Relaxed crystal structures

Na2ThSe3 (C2/m), relaxed in r2SCAN+rVV10:
{"group": "C2/m", "cell": {"a": 7.385, "b": 12.775, "c": 7.265, "beta": 109.84}, "sites": [["Na", "2a", 0, 0, 0], ["Na", "2d", 0, 0.5, 0.5], ["Na", "4g", 0, 0.3392, 0], ["Th", "4h", 0, 0.1674, 0.5], ["Se", "4i", 0.2321, 0, 0.7398], ["Se", "8j", 0.2459, 0.174, 0.2611]]}
